Relaxed structures from a DFT study of interstitial H in amorphous In-Ga-Zn oxide (In:Ga:Zn = 1:1:2)

They can include metastable forms and reference structures, such as a clean host or a free molecule. Learned potentials proposed many of the starting structures, and made any amorphous part.

A periodic cell (Ga18HIn18O90Zn36, charge +1), relaxed in r2SCAN:
163
Lattice="12.801 0 0 0 12.801 0 0 0 12.801" pbc="T T T"
O 10.544 6.28 0.081
In 4.081 8.529 0.09
O 1.907 3.648 0.175
Zn 1.387 7.292 0.255
O 3.769 0.676 0.41
O 8.793 2.088 0.53
O 8.927 11.585 0.452
Zn 3.46 4.773 0.559
O 10.285 8.915 0.589
O 6.067 2.517 0.734
O 5.408 10.2 0.671
Zn 0.511 2.457 0.849
O 2.175 9.152 0.793
O 7.562 4.994 0.943
Zn 5.594 0.637 1.044
Zn 11.771 5.242 1.16
O 11.089 0.361 1.264
O 11.734 3.414 1.304
O 0.111 11 1.301
Ga 7.611 3.228 1.495
O 0.392 6.447 1.586
Zn 9.562 7.372 1.613
O 7.634 7.789 1.717
O 0.96 0.875 1.848
Zn 11.294 9.94 1.776
Ga 2.725 0.483 1.868
O 4.805 7.805 1.942
In 10.349 2.108 2.039
O 4.636 4.703 2.128
Zn 6.351 9.478 2.209
In 6.236 6.168 2.299
Zn 8.925 11.649 2.344
O 3.032 11.565 2.465
Ga 12.379 12.532 2.504
In 1.571 10.039 2.693
O 8.893 3.309 2.86
O 10.654 6.343 2.877
O 5.607 12.77 2.888
O 3.271 1.939 3
Ga 12.398 7.052 3.122
O 12.449 8.912 3.088
O 7.778 10.358 3.189
O 10.747 11.338 3.18
Ga 4.452 3.367 3.358
O 8.439 0.46 3.471
H 2.498 2.005 3.621
O 11.498 1.176 3.698
Ga 4.207 8.274 3.656
Ga 4.416 11.551 3.713
O 6.142 2.708 3.909
O 7.572 5.522 3.928
O 5.151 9.867 3.861
O 0.544 11.587 3.944
Ga 6.71 0.892 4.046
O 2.46 8.649 4.023
In 9.652 4.848 4.069
O 5.129 6.827 4.303
O 11.616 3.964 4.585
O 0.366 6.434 4.638
In 11.858 10.189 4.739
In 10.061 0.089 4.783
O 3.537 4.039 4.844
Ga 8.166 9.794 4.804
O 1.373 1.868 4.922
Ga 12.368 2.323 4.867
O 9.942 9.185 4.873
Zn 7.004 3.94 5.184
O 3.499 12.198 5.163
Zn 6.794 6.696 5.258
Zn 1.604 12.559 5.32
Zn 4.286 5.616 5.651
O 6.197 0.334 5.757
O 8.805 3.684 5.84
O 10.153 6.18 5.816
In 1.511 7.731 5.759
O 7.704 8.242 5.832
Ga 2.438 3.03 5.945
In 12.257 5.262 6.121
Ga 9.602 7.859 6.071
O 11.015 11.567 6.089
O 0.118 9.182 6.221
O 8.973 0.667 6.43
O 11.624 1.744 6.472
O 6.11 5.273 6.486
O 3.245 6.943 6.515
O 7.944 10.726 6.488
Zn 4.341 0.328 6.568
O 1.153 3.946 6.919
Ga 7.486 12.555 6.895
O 3.64 2.157 7.001
Zn 9.78 2.366 6.96
O 0.994 12.228 7.127
Zn 9.359 4.973 7.178
Zn 9.865 10.536 7.291
Zn 6.844 9.323 7.422
O 0.367 6.63 7.476
Zn 0.884 10.411 7.527
Zn 11.965 12.786 7.455
O 11.149 4.315 7.722
O 10.063 8.567 7.71
Zn 12.603 2.827 7.963
Zn 3.728 7.967 7.995
Zn 6.57 5.975 8.234
Zn 11.943 7.926 8.188
O 5.122 9.397 8.332
O 2.437 9.494 8.289
Zn 1.531 5.239 8.484
O 4.328 12.725 8.467
O 8.396 5.437 8.721
O 7.298 7.964 8.723
O 7.438 12.484 8.716
O 10.504 11.619 8.76
O 9.452 2.149 8.903
In 3.761 2.163 9.03
O 12.339 1.163 9.057
O 12.681 9.527 9.088
Zn 9.2 0.207 9.296
In 3.706 10.85 9.306
O 2.528 6.726 9.37
Zn 8.525 3.668 9.623
Zn 11.398 5.104 9.562
O 5.234 6.315 9.62
In 9.138 7.546 9.564
Zn 5.928 0.185 9.738
O 0.196 4.003 9.673
O 2.953 4.11 9.653
O 11.139 6.948 9.836
Ga 11.332 10.469 9.942
In 1.652 8.474 10.011
Zn 0.779 0.198 10.227
In 5.765 8.443 10.16
O 5.397 1.966 10.327
O 2.41 1.37 10.393
In 11.078 2.204 10.448
Ga 3.649 5.678 10.545
O 10.112 9.284 10.66
O 10.21 4.059 10.797
O 3.659 9.07 10.791
O 2.06 11.507 10.803
O 4.952 11.66 10.842
In 1.513 3.168 11.044
O 7.353 3.986 11.127
O 9.822 0.547 11.171
O 12.215 11.455 11.228
Zn 6.345 5.749 11.303
O 8.188 6.807 11.322
O 7.281 9.727 11.388
Zn 3.41 0.026 11.506
O 12.692 1.663 11.744
O 0.372 8.415 11.69
Ga 5.835 3.041 11.75
O 4.735 4.546 11.787
Zn 11.225 7.815 11.775
O 5.691 7.473 12.037
Ga 6.199 11.077 12.102
In 9.022 5.059 12.197
O 2.962 6.457 12.242
Zn 9.191 10.062 12.165
O 6.767 0.043 12.315
Zn 11.492 0.035 12.304
In 0.988 10.429 12.297
Ga 8.559 0.451 12.54
Zn 7.419 8.093 12.643

A periodic cell (Ga18HIn18O90Zn36, charge +1), relaxed in HSE06:
163
Lattice="12.801 0 0 0 12.801 0 0 0 12.801" pbc="T T T"
O 10.536 6.264 0.069
In 4.085 8.533 0.089
O 1.912 3.64 0.154
Zn 1.396 7.302 0.255
O 3.775 0.67 0.432
O 8.821 2.071 0.532
O 8.979 11.587 0.464
Zn 3.466 4.763 0.551
O 10.283 8.904 0.59
O 6.102 2.512 0.718
O 5.413 10.178 0.666
Zn 0.522 2.454 0.842
O 2.183 9.162 0.782
O 7.585 4.987 0.934
Zn 5.599 0.643 1.057
Zn 11.767 5.247 1.161
O 11.118 0.378 1.264
O 11.761 3.42 1.329
O 0.116 10.993 1.292
Ga 7.646 3.224 1.468
O 0.38 6.465 1.577
Zn 9.555 7.356 1.603
O 7.62 7.764 1.709
O 0.969 0.872 1.847
Zn 11.291 9.945 1.771
Ga 2.73 0.485 1.884
O 4.801 7.782 1.927
In 10.377 2.118 2.029
O 4.646 4.686 2.133
Zn 6.341 9.459 2.217
In 6.237 6.149 2.294
Zn 8.897 11.636 2.359
O 3.018 11.568 2.481
Ga 12.387 12.534 2.499
In 1.563 10.039 2.68
O 8.911 3.3 2.848
O 10.648 6.333 2.874
O 5.589 12.77 2.909
O 3.259 1.949 3.015
Ga 12.385 7.056 3.114
O 12.438 8.914 3.087
O 7.776 10.323 3.202
O 10.739 11.34 3.175
Ga 4.447 3.369 3.382
O 8.41 0.432 3.498
H 2.488 2.014 3.632
Ga 4.195 8.261 3.632
O 11.488 1.181 3.704
Ga 4.401 11.544 3.722
O 5.123 9.857 3.848
O 7.572 5.508 3.919
O 0.539 11.586 3.928
O 6.119 2.696 3.954
O 2.448 8.633 3.978
Ga 6.689 0.886 4.069
In 9.65 4.836 4.068
O 5.128 6.827 4.285
O 11.609 3.966 4.599
O 0.35 6.433 4.626
In 11.86 10.2 4.727
In 10.056 0.085 4.766
Ga 8.174 9.789 4.818
O 1.367 1.879 4.928
Ga 12.363 2.326 4.87
O 3.535 4.045 4.864
O 9.948 9.197 4.901
Zn 7 3.943 5.197
Zn 6.794 6.696 5.234
O 3.498 12.192 5.177
Zn 1.6 12.553 5.319
Zn 4.28 5.641 5.651
In 1.497 7.731 5.718
O 6.195 0.332 5.783
O 8.805 3.684 5.841
O 10.148 6.182 5.803
O 7.711 8.234 5.831
Ga 2.432 3.033 5.954
In 12.257 5.265 6.117
Ga 9.605 7.857 6.075
O 11.014 11.574 6.067
O 0.156 9.207 6.176
O 8.981 0.652 6.417
O 11.625 1.757 6.474
O 6.104 5.293 6.482
O 3.238 6.996 6.481
O 7.943 10.719 6.493
Zn 4.336 0.331 6.584
O 1.149 3.957 6.916
Ga 7.497 12.549 6.895
O 3.619 2.158 7.026
Zn 9.772 2.352 6.951
O 0.979 12.218 7.119
Zn 9.371 4.975 7.17
Zn 9.887 10.531 7.275
Zn 11.968 0 7.445
Zn 6.848 9.318 7.43
O 0.356 6.638 7.454
Zn 0.889 10.399 7.523
O 11.155 4.333 7.724
O 10.064 8.556 7.712
Zn 12.595 2.845 7.965
Zn 3.704 8.004 7.976
Zn 6.574 5.971 8.235
Zn 11.935 7.902 8.22
O 5.125 9.398 8.348
O 2.444 9.528 8.327
Zn 1.514 5.255 8.487
O 4.312 12.72 8.486
O 8.398 5.431 8.71
O 7.301 7.968 8.737
O 7.442 12.493 8.712
O 10.518 11.609 8.754
O 9.454 2.144 8.9
In 3.76 2.179 9.045
O 12.337 1.181 9.061
O 12.685 9.51 9.086
Zn 9.209 0.195 9.29
In 3.715 10.857 9.338
O 2.525 6.741 9.365
Zn 8.527 3.667 9.615
Zn 11.384 5.092 9.575
O 5.233 6.311 9.618
In 9.133 7.558 9.571
Zn 5.92 0.188 9.719
O 0.212 4.035 9.675
O 2.957 4.117 9.661
O 11.114 6.938 9.846
Ga 11.344 10.463 9.937
In 1.668 8.484 10.02
Zn 0.781 0.221 10.245
In 5.757 8.432 10.153
O 5.399 1.972 10.322
O 2.413 1.392 10.4
In 11.063 2.187 10.446
Ga 3.646 5.686 10.541
O 10.118 9.289 10.654
O 10.208 4.037 10.806
O 3.664 9.076 10.799
O 2.065 11.523 10.834
O 4.964 11.671 10.853
In 1.507 3.182 11.033
O 7.357 3.986 11.121
O 9.819 0.541 11.169
O 12.22 11.446 11.225
Zn 6.339 5.746 11.29
O 8.182 6.805 11.313
O 7.286 9.724 11.403
Zn 3.416 0.047 11.518
O 12.682 1.673 11.73
Ga 5.843 3.046 11.746
O 0.386 8.427 11.681
O 4.742 4.545 11.783
Zn 11.223 7.821 11.78
O 5.675 7.476 12.014
Ga 6.199 11.067 12.107
In 9.016 5.07 12.172
O 2.961 6.451 12.232
Zn 9.195 10.059 12.167
Zn 11.491 0.03 12.3
In 0.991 10.433 12.296
O 6.788 0.013 12.36
Ga 8.574 0.436 12.552
Zn 7.396 8.08 12.639

A periodic cell (Ga18HIn18O90Zn36, charge +1), relaxed in r2SCAN:
163
Lattice="12.801 0 0 0 12.801 0 0 0 12.801" pbc="T T T"
O 1.949 3.623 0.133
O 10.529 6.298 0.087
In 4.094 8.537 0.097
O 3.731 0.614 0.346
Zn 1.393 7.309 0.258
O 8.841 11.562 0.44
O 8.768 2.074 0.538
Zn 3.462 4.768 0.559
O 10.319 8.938 0.591
O 6.036 2.511 0.739
O 5.423 10.214 0.659
O 2.189 9.186 0.787
Zn 0.517 2.53 0.892
O 7.542 4.975 0.943
Zn 5.568 0.617 0.992
O 11.082 0.333 1.246
Zn 11.741 5.264 1.169
O 0.176 11.039 1.35
Ga 7.594 3.21 1.506
O 11.769 3.46 1.481
O 0.389 6.46 1.579
Zn 9.578 7.407 1.611
O 7.649 7.803 1.702
Zn 11.343 9.98 1.742
Ga 2.711 0.487 1.831
O 0.961 0.926 1.893
In 10.349 2.095 2.008
O 4.838 7.826 1.971
O 4.644 4.733 2.132
Zn 6.367 9.516 2.202
In 6.259 6.181 2.272
Zn 8.947 11.65 2.324
O 3.032 11.59 2.479
Ga 12.39 12.565 2.514
In 1.589 10.062 2.718
O 8.9 3.309 2.85
O 10.653 6.375 2.887
O 5.597 12.791 2.866
O 3.294 1.943 2.962
Ga 12.406 7.068 3.115
O 12.473 8.931 3.079
O 7.803 10.361 3.191
O 10.759 11.346 3.185
Ga 4.474 3.37 3.334
O 8.448 0.454 3.458
H 2.525 2.01 3.579
O 11.492 1.184 3.699
Ga 4.234 8.321 3.669
Ga 4.408 11.595 3.727
O 6.164 2.712 3.881
O 7.553 5.532 3.915
O 5.162 9.918 3.862
Ga 6.722 0.89 4.021
O 0.553 11.628 4.008
In 9.661 4.848 4.05
O 2.487 8.675 4.068
O 5.078 6.89 4.413
O 11.626 3.983 4.596
O 0.377 6.456 4.632
In 11.862 10.201 4.723
In 10.064 0.081 4.77
O 3.549 4.021 4.823
Ga 8.175 9.805 4.809
Ga 12.365 2.338 4.855
O 9.954 9.208 4.898
O 1.367 1.853 4.964
Zn 7.014 3.94 5.172
O 3.485 12.215 5.194
Zn 6.793 6.694 5.261
Zn 1.598 12.589 5.403
O 6.22 0.336 5.74
Zn 4.288 5.592 5.66
O 8.815 3.687 5.825
O 10.144 6.179 5.796
In 1.523 7.742 5.763
O 7.716 8.241 5.82
Ga 2.449 3.03 5.936
In 12.25 5.292 6.117
Ga 9.612 7.859 6.068
O 11.039 11.574 6.106
O 0.174 9.241 6.182
O 8.996 0.661 6.424
O 11.64 1.765 6.471
O 6.115 5.257 6.487
O 7.952 10.726 6.5
Zn 4.381 0.342 6.574
O 3.087 6.679 6.698
O 1.193 3.986 6.921
Ga 7.501 12.563 6.901
O 3.656 2.17 7.004
Zn 9.783 2.371 6.952
Zn 9.368 4.969 7.175
Zn 9.873 10.52 7.302
O 0.363 6.686 7.445
Zn 6.865 9.295 7.412
O 1.041 12.272 7.363
Zn 0.879 10.391 7.539
Zn 11.867 12.795 7.463
O 11.169 4.363 7.715
O 10.073 8.549 7.712
Zn 12.606 2.853 7.955
Zn 3.74 7.895 8.023
Zn 1.841 5.443 8.154
Zn 6.577 5.959 8.242
Zn 11.936 7.913 8.246
O 2.453 9.453 8.241
O 5.127 9.328 8.291
O 4.347 12.687 8.445
O 8.402 5.425 8.717
O 7.303 7.939 8.718
O 7.447 12.531 8.721
O 10.483 11.601 8.782
O 9.502 2.165 8.893
O 12.351 1.11 9.033
In 3.812 2.284 9.025
O 12.671 9.541 9.097
Zn 9.215 0.238 9.326
In 3.77 10.798 9.251
Zn 1.143 0.065 9.411
O 2.536 6.775 9.42
Zn 8.549 3.656 9.643
O 2.879 4.151 9.627
Zn 11.427 5.095 9.585
O 5.212 6.304 9.61
In 9.141 7.513 9.566
Zn 5.914 0.189 9.743
O 12.783 3.744 9.775
O 11.154 6.931 9.852
In 1.665 8.539 10.022
Ga 11.309 10.461 9.977
In 5.783 8.423 10.164
O 2.426 1.333 10.254
O 5.413 1.991 10.303
In 11.166 2.246 10.443
Ga 3.615 5.679 10.575
O 10.077 9.238 10.639
O 2.003 11.445 10.632
O 10.175 4.073 10.819
O 3.697 9.074 10.78
O 4.932 11.652 10.833
In 1.473 3.067 11.027
O 7.338 3.988 11.122
O 9.861 0.574 11.173
Zn 6.331 5.741 11.297
O 8.169 6.801 11.319
O 7.268 9.723 11.36
O 12.037 11.259 11.439
Zn 3.324 12.774 11.437
O 0.389 8.406 11.692
Ga 5.838 3.04 11.754
O 4.715 4.533 11.77
Zn 11.235 7.825 11.779
O 12.657 1.77 11.883
O 5.692 7.46 12.053
Ga 6.211 11.088 12.079
In 9.005 5.066 12.207
Zn 9.231 10.076 12.151
O 6.769 0.069 12.254
Zn 11.631 0.114 12.26
O 2.981 6.473 12.274
In 0.966 10.451 12.289
Ga 8.582 0.444 12.513
Zn 7.427 8.113 12.628

A periodic cell (Ga18HIn18O90Zn36, charge +1), relaxed in HSE06:
163
Lattice="12.801 0 0 0 12.801 0 0 0 12.801" pbc="T T T"
O 1.951 3.614 0.113
O 10.521 6.285 0.079
In 4.1 8.537 0.097
Zn 1.402 7.318 0.259
O 3.735 0.606 0.364
O 8.796 2.055 0.545
O 8.899 11.566 0.454
Zn 3.466 4.754 0.55
O 10.319 8.929 0.594
O 6.07 2.507 0.721
O 5.431 10.187 0.652
O 2.199 9.195 0.776
Zn 0.522 2.523 0.884
O 7.564 4.969 0.931
Zn 5.572 0.622 1.003
O 11.113 0.351 1.25
Zn 11.742 5.268 1.168
O 0.182 11.034 1.342
Ga 7.628 3.206 1.477
O 11.784 3.464 1.484
O 0.377 6.478 1.572
Zn 9.571 7.394 1.602
O 7.637 7.779 1.692
Zn 11.338 9.99 1.742
Ga 2.717 0.489 1.846
O 0.972 0.925 1.894
In 10.375 2.104 2
O 4.836 7.799 1.958
O 4.653 4.714 2.137
Zn 6.358 9.495 2.211
In 6.263 6.159 2.261
Zn 8.915 11.639 2.343
O 3.018 11.591 2.495
Ga 12.401 12.569 2.511
In 1.582 10.062 2.705
O 8.915 3.303 2.838
O 10.646 6.366 2.885
O 5.581 12.792 2.887
O 3.284 1.952 2.976
Ga 12.391 7.075 3.107
O 12.463 8.935 3.08
O 7.798 10.325 3.205
O 10.749 11.348 3.184
Ga 4.47 3.37 3.358
O 8.421 0.429 3.487
H 2.518 2.017 3.589
Ga 4.221 8.308 3.644
O 11.485 1.189 3.705
Ga 4.395 11.588 3.735
O 5.135 9.907 3.847
O 6.141 2.701 3.928
O 7.548 5.523 3.904
Ga 6.703 0.885 4.045
In 9.656 4.839 4.049
O 2.475 8.66 4.027
O 0.548 11.632 3.994
O 5.069 6.896 4.407
O 11.619 3.984 4.605
O 0.36 6.457 4.62
In 11.864 10.214 4.714
In 10.064 0.079 4.756
O 3.548 4.022 4.845
Ga 8.183 9.8 4.826
Ga 12.359 2.341 4.859
O 9.961 9.222 4.93
O 1.361 1.864 4.974
Zn 7.01 3.945 5.186
Zn 6.787 6.697 5.237
O 3.484 12.212 5.204
Zn 1.596 12.586 5.401
Zn 4.279 5.613 5.662
In 1.507 7.743 5.723
O 6.218 0.333 5.765
O 8.814 3.69 5.826
O 10.137 6.184 5.782
O 7.721 8.234 5.821
Ga 2.445 3.032 5.949
In 12.245 5.296 6.108
Ga 9.611 7.857 6.074
O 0.22 9.275 6.139
O 11.043 11.584 6.089
O 9.002 0.649 6.409
O 11.64 1.777 6.473
O 6.109 5.277 6.484
O 7.95 10.721 6.506
Zn 4.376 0.342 6.59
O 3.069 6.719 6.677
Zn 9.775 2.358 6.943
O 1.192 3.999 6.921
Ga 7.512 12.559 6.902
O 3.637 2.17 7.034
Zn 9.38 4.974 7.167
Zn 9.893 10.519 7.289
O 0.345 6.701 7.418
Zn 6.866 9.289 7.419
O 1.033 12.265 7.368
Zn 11.874 0.006 7.457
Zn 0.889 10.379 7.544
O 11.177 4.384 7.711
O 10.073 8.541 7.715
Zn 12.598 2.87 7.957
Zn 3.719 7.922 8.011
Zn 1.825 5.477 8.137
Zn 6.582 5.955 8.243
Zn 11.927 7.896 8.276
O 5.13 9.323 8.306
O 2.461 9.478 8.279
O 4.337 12.658 8.452
O 8.405 5.422 8.707
O 7.307 7.943 8.732
O 7.455 12.548 8.717
O 10.496 11.592 8.778
O 9.512 2.166 8.888
O 12.357 1.123 9.033
In 3.809 2.323 9.041
O 12.676 9.527 9.099
Zn 9.228 0.235 9.323
In 3.781 10.795 9.28
Zn 1.161 0.081 9.398
O 2.533 6.787 9.416
Zn 8.554 3.655 9.637
O 2.872 4.163 9.638
Zn 11.406 5.085 9.593
O 5.209 6.299 9.607
In 9.136 7.526 9.574
Zn 5.9 0.191 9.713
O 12.775 3.748 9.786
O 11.132 6.923 9.862
In 1.681 8.546 10.033
Ga 11.32 10.456 9.975
In 5.779 8.411 10.16
O 2.433 1.353 10.251
O 5.413 1.998 10.292
In 11.168 2.242 10.438
Ga 3.61 5.686 10.573
O 10.083 9.241 10.636
O 2.012 11.455 10.659
O 10.168 4.055 10.827
O 3.705 9.075 10.788
O 4.946 11.663 10.84
In 1.46 3.067 11.021
O 7.34 3.987 11.115
O 9.861 0.577 11.171
Zn 6.324 5.735 11.283
O 8.163 6.799 11.309
O 7.271 9.718 11.371
O 12.046 11.255 11.434
Zn 3.331 12.792 11.442
Ga 5.845 3.043 11.746
O 0.403 8.416 11.685
O 4.718 4.527 11.762
Zn 11.235 7.829 11.785
O 12.652 1.774 11.87
O 5.677 7.457 12.033
Ga 6.209 11.078 12.081
In 9.002 5.078 12.184
Zn 9.235 10.072 12.155
O 6.79 0.036 12.301
Zn 11.63 0.111 12.256
O 2.98 6.467 12.267
In 0.968 10.455 12.286
Ga 8.599 0.429 12.523
Zn 7.404 8.099 12.623

A periodic cell (Ga18HIn18O90Zn36, charge -1), relaxed in r2SCAN:
163
Lattice="12.801 0 0 0 12.801 0 0 0 12.801" pbc="T T T"
O 1.972 3.632 0.086
O 10.498 6.314 0.086
In 4.13 8.608 0.084
Zn 1.408 7.363 0.25
O 3.552 0.429 0.328
Zn 3.475 4.783 0.543
O 8.781 11.604 0.47
O 8.747 2.07 0.585
O 10.307 8.962 0.625
O 5.441 10.267 0.682
O 6.055 2.442 0.761
O 2.216 9.227 0.782
Zn 0.537 2.57 0.861
O 7.522 4.909 1.001
O 11.083 0.335 1.233
Zn 11.737 5.303 1.159
O 0.208 11.079 1.338
Zn 5.131 0.88 1.36
O 11.753 3.488 1.399
Ga 7.556 3.156 1.634
O 0.391 6.497 1.566
Zn 9.567 7.421 1.623
O 7.64 7.773 1.709
Zn 11.373 10.022 1.714
Ga 2.602 0.525 1.903
O 0.882 1.012 1.97
In 10.369 2.108 1.989
O 4.835 7.85 1.956
O 4.632 4.755 2.133
Zn 6.351 9.559 2.218
In 6.252 6.181 2.298
Zn 8.927 11.667 2.342
Ga 12.361 12.578 2.535
O 2.991 11.62 2.562
O 3.717 1.774 2.672
In 1.584 10.078 2.724
O 8.954 3.314 2.885
O 10.662 6.387 2.889
O 5.702 12.633 2.923
Ga 12.408 7.091 3.112
O 12.473 8.951 3.071
O 7.827 10.32 3.187
O 10.754 11.353 3.183
Ga 4.434 3.304 3.253
O 8.459 0.451 3.482
O 11.449 1.197 3.704
O 6.259 2.717 3.719
Ga 4.228 8.317 3.659
Ga 4.391 11.589 3.777
O 7.574 5.569 3.935
O 5.151 9.902 3.894
Ga 6.732 0.875 4.033
O 0.521 11.629 4.017
In 9.665 4.869 4.074
O 2.474 8.651 4.053
O 5.08 6.879 4.388
O 11.626 3.99 4.597
O 0.354 6.469 4.637
In 11.835 10.204 4.727
In 10.052 0.096 4.802
O 3.528 3.934 4.767
Ga 8.162 9.794 4.822
Ga 12.331 2.33 4.871
O 9.941 9.186 4.886
O 1.28 1.784 5.033
Zn 7.017 3.915 5.098
Zn 6.763 6.671 5.334
O 3.475 12.152 5.264
Zn 1.596 12.604 5.387
Zn 4.225 5.544 5.556
O 6.204 0.415 5.763
O 8.797 3.707 5.837
O 10.132 6.185 5.824
In 1.516 7.744 5.77
Ga 2.418 2.955 5.887
O 7.699 8.235 5.851
In 12.238 5.289 6.13
Ga 9.597 7.865 6.09
O 11.005 11.566 6.124
O 0.171 9.247 6.17
O 8.968 0.689 6.431
O 6.037 5.155 6.361
O 11.578 1.767 6.479
O 7.939 10.757 6.477
Zn 4.352 0.323 6.632
O 3.075 6.64 6.661
O 1.179 3.987 6.886
Ga 7.47 12.597 6.918
O 3.533 2.086 7.033
Zn 9.746 2.395 6.975
Zn 9.302 5.001 7.207
Zn 9.837 10.529 7.348
O 1.012 12.265 7.344
Zn 6.852 9.338 7.422
O 0.352 6.685 7.453
Zn 0.882 10.389 7.538
Zn 11.85 12.799 7.478
O 11.123 4.379 7.725
O 10.096 8.564 7.709
Zn 12.612 2.859 7.937
Zn 3.732 7.86 7.999
Zn 1.838 5.438 8.152
O 2.449 9.447 8.217
Zn 6.241 5.145 8.3
Zn 11.923 7.915 8.253
O 5.099 9.256 8.254
O 4.519 12.571 8.44
H 5.622 3.565 8.566
O 8.207 5.388 8.686
O 7.487 12.551 8.724
O 10.497 11.605 8.812
O 9.508 2.171 8.915
O 7.449 8.313 8.884
O 12.376 1.138 9.014
In 4.025 2.543 8.985
O 12.663 9.54 9.094
Zn 1.238 0.122 9.304
In 3.797 10.78 9.257
Zn 9.225 0.244 9.374
O 2.534 6.817 9.396
O 2.849 4.247 9.631
Zn 11.413 5.098 9.593
O 5.218 6.288 9.58
In 9.121 7.507 9.617
Zn 8.539 3.658 9.651
O 12.78 3.765 9.768
Zn 6.006 0.158 9.867
O 11.125 6.93 9.855
O 2.496 1.431 10.049
In 1.661 8.573 10.014
Ga 11.331 10.469 10.011
In 5.806 8.407 10.141
In 11.198 2.265 10.436
O 5.147 1.792 10.607
Ga 3.611 5.74 10.584
O 2.032 11.494 10.555
O 10.112 9.249 10.695
O 10.159 4.08 10.834
O 3.685 9.054 10.777
O 4.926 11.572 10.87
In 1.52 3.052 10.968
O 7.322 3.911 11.145
O 9.95 0.61 11.191
Zn 3.494 0.187 11.275
Zn 6.334 5.713 11.259
O 8.145 6.728 11.347
O 7.297 9.71 11.481
O 12.081 11.269 11.457
O 0.398 8.455 11.701
O 6.962 0.05 11.798
Ga 5.823 2.992 11.805
O 4.732 4.531 11.762
Zn 11.237 7.868 11.81
O 12.716 1.78 11.862
O 5.668 7.451 12.025
Ga 6.259 11.152 12.11
Zn 9.19 10.093 12.185
Zn 11.686 0.134 12.261
In 8.98 5.006 12.271
O 2.974 6.483 12.273
In 1.07 10.546 12.262
Ga 8.603 0.473 12.475
Zn 7.401 8.085 12.641
